Relaxed surfaces of ThNH (P4/nmm)

Miller indices refer to the conventional cell with roughly a = 4.0 Å, c = 5.7 Å. A slab's termination, or an adsorbate's site, needn't be the most stable one. Unless it was free, the lattice is the bulk crystal's, which may come from another functional.

A (001) slab (6 H, 6 N and 6 Th atoms), relaxed in r2SCAN:
18
Lattice="4.093 0 0 0 4.093 0 0 0 32.6234" pbc="T T F"
H 3.07 1.023 8.081
Th 1.023 1.023 9.48
N 1.023 3.07 10.528
N 3.07 1.023 10.751
Th 3.07 3.07 11.805
H 1.023 3.07 13.427
H 3.07 1.023 13.528
Th 1.023 1.023 15.153
N 3.07 1.023 16.336
N 1.023 3.07 16.288
Th 3.07 3.07 17.471
H 1.023 3.07 19.095
H 3.07 1.023 19.196
Th 1.023 1.023 20.818
N 1.023 3.07 21.873
N 3.07 1.023 22.095
Th 3.07 3.07 23.143
H 1.023 3.07 24.543

A (001) slab (6 H, 6 N and 6 Th atoms), relaxed in r2SCAN with the first 6 atoms held:
18
Lattice="4.093 0 0 0 4.093 0 0 0 30.9484" pbc="T T F"
Th 1.023 1.023 13.478
N 3.07 1.023 14.637
N 1.023 3.07 14.637
Th 3.07 3.07 15.796
H 3.07 1.023 17.471
H 1.023 3.07 17.471
Th 1.023 1.023 7.885
N 3.07 1.023 8.924
N 1.023 3.07 8.924
Th 3.07 3.07 10.183
H 3.07 1.023 11.709
H 1.023 3.07 11.709
Th 1.023 1.023 19.226
N 3.07 1.023 20.318
N 1.023 3.07 20.318
Th 3.07 3.07 21.611
H 3.07 1.023 22.865
H 1.023 3.07 22.865

A (101) slab (10 H, 10 N and 10 Th atoms), relaxed in r2SCAN:
30
Lattice="4.093 0 0 0 6.9912 0 0 0 30.5521" pbc="T T F"
H 1.023 2.824 7.938
N 3.07 6.449 7.957
Th 1.023 0.297 8.573
Th 3.07 4.277 8.814
N 1.023 5.192 9.512
H 3.07 1.686 9.571
H 1.023 0.493 11.048
N 3.07 4.013 11.137
Th 1.023 4.937 11.824
Th 3.07 1.862 12.095
N 1.023 2.786 12.776
H 3.07 6.309 12.792
N 3.07 1.603 14.45
H 1.023 5.09 14.45
Th 1.023 2.534 15.123
Th 3.07 6.458 15.429
N 1.023 0.398 16.102
H 3.07 3.902 16.102
H 1.023 2.683 17.761
N 3.07 6.206 17.776
Th 1.023 0.139 18.457
Th 3.07 4.055 18.728
N 1.023 4.98 19.415
H 3.07 1.508 19.504
H 1.023 0.315 20.981
N 3.07 3.8 21.04
Th 1.023 4.716 21.738
Th 3.07 1.704 21.979
N 1.023 2.543 22.595
H 3.07 6.168 22.614

A (102) slab (10 H, 10 N and 10 Th atoms), relaxed in r2SCAN:
30
Lattice="4.093 0 0 0 9.9567 0 0 0 28.4347" pbc="T T F"
H 1.023 9.367 7.971
Th 3.07 0.223 9.139
N 3.07 2.513 9.13
Th 1.023 3.075 10.016
N 1.023 0.825 10.221
H 1.023 5.613 10.272
N 3.07 8.919 11.147
H 3.07 4.015 11.401
Th 3.07 6.589 11.543
Th 1.023 9.616 12.188
H 1.023 2.405 12.413
N 1.023 7.303 12.495
H 3.07 0.618 13.566
N 3.07 5.619 13.642
Th 3.07 3.262 13.829
Th 1.023 6.279 14.606
N 1.023 3.921 14.793
H 1.023 8.923 14.869
N 3.07 2.237 15.94
H 3.07 7.136 16.021
Th 3.07 9.881 16.247
Th 1.023 2.951 16.891
H 1.023 5.526 17.034
N 1.023 0.622 17.288
H 3.07 3.927 18.163
N 3.07 8.716 18.213
Th 3.07 6.465 18.419
N 1.023 7.028 19.305
Th 1.023 9.317 19.296
H 3.07 0.173 20.464

A (103) slab (12 H, 12 N and 12 Th atoms), relaxed in r2SCAN:
36
Lattice="4.093 0 0 0 13.5241 0 0 0 28.4851" pbc="T T F"
H 1.023 12.353 8.031
Th 3.07 12.884 9.328
N 3.07 1.604 9.734
H 1.023 8.282 9.748
N 1.023 13.273 10.521
Th 1.023 1.989 10.716
Th 3.07 8.967 10.985
N 3.07 11.276 11.071
H 1.023 4.428 11.352
N 1.023 9.48 12.146
H 3.07 2.629 12.239
Th 1.023 11.781 12.252
Th 3.07 5.115 12.761
N 3.07 7.483 12.776
H 1.023 0.925 13.017
H 3.07 12.458 13.74
N 1.023 5.66 13.816
Th 1.023 8.009 13.92
Th 3.07 1.492 14.565
N 3.07 3.841 14.669
H 1.023 10.567 14.745
H 3.07 8.576 15.468
N 1.023 2.018 15.709
Th 1.023 4.386 15.724
H 1.023 6.873 16.247
Th 3.07 11.244 16.234
N 3.07 0.021 16.339
H 3.07 5.073 17.133
N 1.023 11.749 17.415
Th 1.023 0.534 17.5
Th 3.07 7.513 17.769
N 3.07 9.752 17.964
H 3.07 1.219 18.737
N 1.023 7.897 18.751
Th 1.023 10.141 19.158
H 3.07 10.672 20.454
